Relaxed point defects in Nb2Co3Ge (P63/mmc)

Each is one defect in a periodic cell, named by the atoms that it adds and removes. Nearby atoms may have rearranged, and its site needn't be the most stable one. Unless it was free, the lattice is the bulk crystal's, which may come from another functional.

One interstitial H atom (Co18Ge6HNb12, net moment 38.5 μB), relaxed in r2SCAN with the lattice free:
37
Lattice="0 0 8.0897 7.2754 4.1879 0 -0.0109 8.3946 0" pbc="T T T"
Ge 0.01 0.007 0.012
Ge 2.421 4.183 0.012
Ge 4.85 8.385 0.02
Nb 2.421 6.991 0.577
Nb 7.266 6.99 0.586
Nb 4.843 11.186 0.577
Co 2.429 2.736 2.034
Co 1.167 4.923 2.034
Co 3.689 4.916 2.034
Co 6.018 4.911 2.034
Co -0.002 6.937 2.034
Co 4.852 6.927 2.034
Co 1.257 9.118 2.034
Co 3.589 9.113 2.034
Co 6.114 9.112 2.034
Nb 2.421 6.991 3.491
Nb 7.266 6.99 3.482
Nb 4.843 11.186 3.491
Ge 4.85 8.385 4.048
Ge 0.01 0.007 4.056
Ge 2.421 4.183 4.056
Nb -0.004 5.605 4.612
Nb 4.841 5.584 4.612
Nb 2.456 9.767 4.573
H 1.463 1.952 6.079
Co 3.705 3.481 6.079
Co 1.114 3.568 6.079
Co 7.164 5.635 6.079
Co 2.434 5.65 6.079
Co 1.249 7.641 6.079
Co 3.583 7.662 6.079
Co 6.083 7.673 6.079
Co 4.842 9.843 6.079
Co 6.01 11.845 6.079
Nb -0.004 5.605 7.546
Nb 4.841 5.584 7.546
Nb 2.456 9.767 7.585
